Relaxed structures from a DFT study of a free-standing (001) film of 6 cation layers cut from polar orthorhombic (Pca21) HfO2; polar axis c, 1×2 cell, with 1 × (OH⁻ added on the positive face and H⁺ added on the negative face) per 52 Å² cell

They can include metastable forms, forms that only their symmetry keeps from distorting, and reference structures, such as a clean host or a free molecule. Many lattices were held, and may come from another functional. Learned potentials proposed many of the starting structures, and made any amorphous part.

A film (2 H, 24 Hf and 49 O atoms), relaxed in r2SCAN+rVV10:
75
Lattice="5.0147 0 0 0 10.4495 0 0 0 30.1" pbc="T T F"
H 1.717 2.304 7.008
O 2.466 1.689 7.122
O 2.697 8.943 7.198
O 4.957 6.469 7.409
O 4.969 0.709 7.631
O 0.302 3.561 7.741
Hf 1.692 10.344 8.155
Hf 3.878 7.85 8.338
Hf 4.024 2.221 8.392
Hf 0.917 5.248 8.61
O 0.357 9.064 9.144
O 2.46 6.523 9.256
O 2.676 3.855 9.445
O 2.468 1.135 9.649
O 2.827 9.079 9.814
O 4.912 6.672 9.958
O 4.868 1.559 10.264
O 0.251 4.288 10.322
Hf 1.297 8.015 10.697
Hf 1.481 2.691 10.819
Hf 3.561 5.332 10.785
Hf 3.686 0.041 11.095
O 2.231 6.576 11.921
O 4.79 8.701 11.912
O 2.736 3.945 12.089
O 2.394 1.354 12.164
O 2.301 9.184 12.267
O 4.6 5.947 12.594
O 0.423 3.203 12.683
O 4.653 0.651 12.82
Hf 1.255 5.005 13.312
Hf 3.562 7.672 13.278
Hf 3.749 2.457 13.482
Hf 1.358 10.426 13.59
O 2.266 6.447 14.509
O 2.681 3.85 14.643
O 2.411 1.231 14.725
O 2.696 9.048 14.783
O 4.687 7.17 14.925
O 0.281 4.524 15.075
O 0.271 9.713 15.113
O 4.781 1.888 15.219
Hf 3.641 5.458 15.821
Hf 1.255 7.977 15.864
Hf 1.371 2.886 15.996
Hf 3.709 0.175 16.104
O 2.571 1.658 17.102
O 2.402 6.793 17.114
O 2.685 4.251 17.198
O 4.844 6.106 17.384
O 0.253 8.699 17.464
O 2.667 9.418 17.557
O 4.876 0.85 17.707
O 0.368 3.482 17.729
Hf 3.795 7.671 18.395
Hf 3.769 2.517 18.469
Hf 1.309 5.253 18.559
Hf 1.121 10.156 18.744
O 2.313 1.249 19.564
O 2.743 3.813 19.69
O 2.618 6.444 19.703
O 0.1 6.824 19.75
O 4.469 9.287 19.777
O 4.769 1.651 20.338
O 0.327 4.328 20.252
O 1.959 9.286 20.588
Hf 1.492 2.681 20.865
Hf 3.831 5.418 20.936
Hf 3.425 0.239 21.177
Hf 0.377 8.212 21.316
O 2.502 4.283 22.132
O 2.286 1.482 22.201
O 4.585 6.628 22.271
O 4.489 9.568 22.384
H 2.507 4.242 23.092

A film (2 H, 24 Hf and 49 O atoms), relaxed in r2SCAN+rVV10:
75
Lattice="5.0147 0 0 0 10.4495 0 0 0 30.9" pbc="T T F"
H 2.886 1.344 6.996
O 2.57 1.556 7.88
O 2.698 8.953 8.004
O 4.99 6.53 8.22
O 0.014 0.733 8.415
O 0.145 3.653 8.528
Hf 1.684 10.327 8.999
Hf 4.038 2.207 9.198
Hf 3.863 7.847 9.157
Hf 0.889 5.242 9.421
O 0.316 9.074 9.985
O 2.443 6.54 10.079
O 2.612 3.878 10.259
O 2.465 1.179 10.421
O 2.788 9.098 10.627
O 4.895 6.66 10.773
O 4.873 1.53 11.064
O 0.201 4.265 11.131
Hf 1.276 8.007 11.516
Hf 1.461 2.699 11.63
Hf 3.53 5.33 11.593
Hf 3.677 0.039 11.901
O 2.203 6.566 12.742
O 4.77 8.697 12.73
O 2.715 3.938 12.903
O 2.375 1.34 12.956
O 2.285 9.17 13.08
O 4.575 5.941 13.409
O 0.402 3.196 13.499
O 4.632 0.648 13.629
Hf 1.23 5 14.127
Hf 3.54 7.663 14.095
Hf 3.723 2.451 14.29
Hf 1.336 10.414 14.393
O 2.242 6.441 15.326
O 2.384 1.223 15.525
O 2.656 3.843 15.455
O 2.675 9.042 15.596
O 4.663 7.162 15.743
O 0.257 4.518 15.89
O 0.249 9.707 15.919
O 4.752 1.882 16.03
Hf 3.616 5.449 16.636
Hf 1.233 7.973 16.679
Hf 1.343 2.877 16.805
Hf 3.684 0.166 16.91
O 2.541 1.645 17.907
O 2.37 6.781 17.931
O 2.662 4.238 18.01
O 4.812 6.094 18.202
O 0.22 8.692 18.272
O 2.636 9.407 18.363
O 4.847 0.84 18.516
O 0.344 3.471 18.542
Hf 3.767 7.661 19.208
Hf 3.739 2.509 19.273
Hf 1.284 5.244 19.372
Hf 1.093 10.148 19.552
O 2.287 1.24 20.37
O 2.72 3.804 20.501
O 2.592 6.435 20.519
O 0.075 6.817 20.562
O 4.442 9.279 20.586
O 4.744 1.642 21.146
O 0.305 4.322 21.068
O 1.933 9.279 21.396
Hf 1.466 2.671 21.673
Hf 3.806 5.409 21.751
Hf 3.401 0.231 21.984
Hf 0.352 8.204 22.127
O 2.481 4.27 22.944
O 2.26 1.472 23.008
O 4.561 6.62 23.083
O 4.464 9.561 23.192
H 2.489 4.221 23.904

A film (2 H, 24 Hf and 49 O atoms), relaxed in r2SCAN+rVV10:
75
Lattice="5.0147 0 0 0 10.4495 0 0 0 30.1" pbc="T T F"
H 1.718 2.324 7.002
O 2.469 1.711 7.114
O 2.702 8.957 7.199
O 4.978 6.497 7.425
O 4.971 0.73 7.634
O 0.309 3.587 7.758
Hf 1.697 10.363 8.152
Hf 3.893 7.878 8.348
Hf 4.024 2.245 8.389
Hf 0.927 5.273 8.63
O 0.364 9.104 9.178
O 2.473 6.547 9.268
O 2.681 3.882 9.464
O 2.473 1.157 9.636
O 2.844 9.099 9.799
O 4.915 6.712 9.982
O 4.864 1.599 10.264
O 0.255 4.323 10.338
Hf 1.328 8.036 10.715
Hf 1.47 2.718 10.825
Hf 3.568 5.362 10.805
Hf 3.686 0.061 11.078
O 2.255 6.598 11.938
O 4.903 8.756 12.021
O 2.35 1.342 12.134
O 2.732 3.966 12.113
O 2.388 9.19 12.219
O 4.628 5.967 12.605
O 0.416 3.22 12.702
O 4.599 0.688 12.826
Hf 1.261 5.039 13.349
Hf 3.592 7.651 13.347
Hf 3.705 2.49 13.444
Hf 1.294 10.349 13.499
O 2.31 6.419 14.517
O 2.278 1.246 14.663
O 2.7 3.853 14.719
O 2.633 9.04 14.678
O 4.69 7.145 15.039
O 0.294 4.549 15.088
O 0.232 9.701 15.11
O 4.663 1.92 15.184
Hf 3.608 0.176 15.928
Hf 1.302 2.835 15.917
Hf 3.642 5.419 15.938
Hf 1.272 8.038 15.972
O 2.526 6.829 16.99
O 2.272 1.501 17.21
O 2.609 9.387 17.225
O 2.569 4.15 17.42
O 0.185 3.39 17.494
O 4.687 0.741 17.558
O 4.828 6.047 17.575
O 0.314 8.635 17.723
Hf 3.711 2.399 18.439
Hf 3.684 7.695 18.41
Hf 1.27 10.429 18.597
Hf 1.023 4.905 18.68
O 2.256 6.434 19.486
O 4.405 4.041 19.748
O 2.71 8.989 19.689
O 2.542 1.178 19.782
O 0.024 1.587 19.799
O 4.725 6.81 20.249
O 0.286 9.522 20.288
O 1.901 4.026 20.517
Hf 1.436 7.858 20.822
Hf 3.792 0.162 20.986
Hf 3.369 5.419 21.114
Hf 0.34 2.96 21.314
O 2.22 6.649 22.145
O 2.47 9.436 22.14
O 4.567 1.38 22.304
O 4.42 4.322 22.35
H 2.461 9.362 23.098

A film (2 H, 24 Hf and 49 O atoms), relaxed in r2SCAN+rVV10:
75
Lattice="5.0147 0 0 0 10.4495 0 0 0 30.1" pbc="T T F"
H 1.718 2.292 7
O 2.471 1.677 7.099
O 2.713 8.923 7.137
O 4.944 6.424 7.374
O 4.969 0.694 7.637
O 0.3 3.532 7.715
Hf 1.711 10.319 8.111
Hf 3.881 7.826 8.288
Hf 4.02 2.206 8.384
Hf 0.903 5.221 8.589
O 0.39 9.009 9.065
O 2.442 6.518 9.232
O 2.646 3.851 9.429
O 2.44 1.124 9.63
O 2.856 9.076 9.74
O 4.897 6.657 9.937
O 4.843 1.54 10.271
O 0.203 4.257 10.278
Hf 1.313 8.003 10.64
Hf 1.447 2.688 10.798
Hf 3.537 5.328 10.762
Hf 3.641 0.032 11.075
O 2.232 6.58 11.907
O 4.813 8.712 11.903
O 2.334 1.349 12.148
O 2.689 3.947 12.078
O 2.288 9.196 12.137
O 4.597 5.908 12.557
O 0.375 3.187 12.653
O 4.54 0.631 12.873
Hf 1.225 4.992 13.334
Hf 3.602 7.63 13.262
Hf 3.691 2.491 13.449
Hf 1.295 10.369 13.484
O 2.259 6.426 14.51
O 2.63 3.831 14.645
O 2.668 9.024 14.552
O 2.229 1.255 14.72
O 4.698 7.11 14.941
O 0.221 4.448 15.048
O 0.243 9.611 15.033
O 4.632 1.923 15.229
Hf 3.652 0.124 15.809
Hf 3.603 5.429 15.834
Hf 1.353 7.985 15.888
Hf 1.3 2.841 15.995
O 2.381 9.534 16.946
O 2.67 6.917 17.046
O 2.388 4.312 17.12
O 2.243 1.532 17.408
O 4.942 5.844 17.428
O 4.67 0.518 17.503
O 0.12 3.278 17.724
O 0.318 8.491 17.659
Hf 4.006 7.327 18.53
Hf 1.269 10.185 18.501
Hf 3.785 2.104 18.57
Hf 1.128 4.831 18.689
O 2.768 8.728 19.399
O 2.578 3.491 19.605
O 0.162 1.184 19.74
O 2.582 6.066 19.675
O 0.103 6.386 20.063
O 2.632 0.898 20.15
O 0.373 9.086 20.291
O 0.183 3.797 20.477
Hf 1.794 7.729 20.82
Hf 3.482 4.699 20.994
Hf 1.331 2.214 21.165
Hf 4.061 10.287 21.174
O 2.818 8.984 22.023
O 2.657 3.356 22.165
O 2.598 6.243 22.183
O 0.181 1.031 22.284
H 2.76 6.478 23.1

A film (2 H, 24 Hf and 49 O atoms), relaxed in r2SCAN+rVV10:
75
Lattice="5.0147 0 0 0 10.4495 0 0 0 30.2" pbc="T T F"
H 1.673 2.347 7.024
O 2.412 1.734 7.181
O 2.611 8.983 7.33
O 4.993 6.635 7.567
O 4.911 0.755 7.679
O 0.276 3.689 7.81
Hf 1.624 10.42 8.264
Hf 3.996 2.321 8.415
Hf 3.861 7.969 8.497
Hf 0.929 5.341 8.725
O 2.479 6.601 9.395
O 2.695 3.926 9.526
O 0.221 9.311 9.508
O 2.497 1.214 9.678
O 2.724 9.168 9.859
O 4.906 6.798 10.112
O 4.874 1.719 10.25
O 0.301 4.4 10.429
Hf 1.493 2.748 10.907
Hf 3.593 5.374 10.921
Hf 1.364 8.04 10.877
Hf 3.744 0.109 11.028
O 2.293 6.6 12.084
O 2.41 1.348 12.159
O 2.757 3.964 12.186
O 2.584 9.201 12.275
O 0.109 8.655 12.353
O 4.721 0.692 12.732
O 4.651 5.908 12.715
O 0.447 3.221 12.785
Hf 3.744 2.417 13.495
Hf 1.296 5.01 13.469
Hf 3.678 7.635 13.472
Hf 1.317 10.254 13.532
O 2.341 1.159 14.683
O 2.328 6.392 14.68
O 2.679 8.981 14.749
O 2.758 3.811 14.76
O 4.731 7.041 15.143
O 0.24 9.62 15.13
O 4.735 1.788 15.202
O 0.35 4.49 15.231
Hf 1.356 2.726 15.934
Hf 3.615 0.122 16.037
Hf 3.681 5.388 16.02
Hf 1.356 7.95 16.012
O 2.499 1.597 17.155
O 2.575 6.802 17.225
O 2.325 9.461 17.183
O 2.712 4.081 17.431
O 0.275 3.129 17.598
O 0.051 8.425 17.582
O 4.628 0.628 17.809
O 4.867 5.848 17.751
Hf 3.704 2.329 18.633
Hf 1.232 4.738 18.629
Hf 1.015 9.959 18.63
Hf 3.867 7.374 18.787
O 2.145 0.848 19.688
O 2.427 6.06 19.73
O 2.41 8.614 19.677
O 4.861 3.822 19.827
O 2.388 3.484 20.2
O 4.887 9.034 20.179
O 4.543 1.295 20.442
O 4.815 6.45 20.561
Hf 3.244 10.131 20.92
Hf 0.878 2.507 21.204
Hf 3.651 4.875 21.238
Hf 1.553 7.381 21.17
O 2.346 8.913 22.195
O 2.192 1.24 22.264
O 2.351 5.955 22.279
O 4.806 3.654 22.358
H 2.096 0.952 23.176
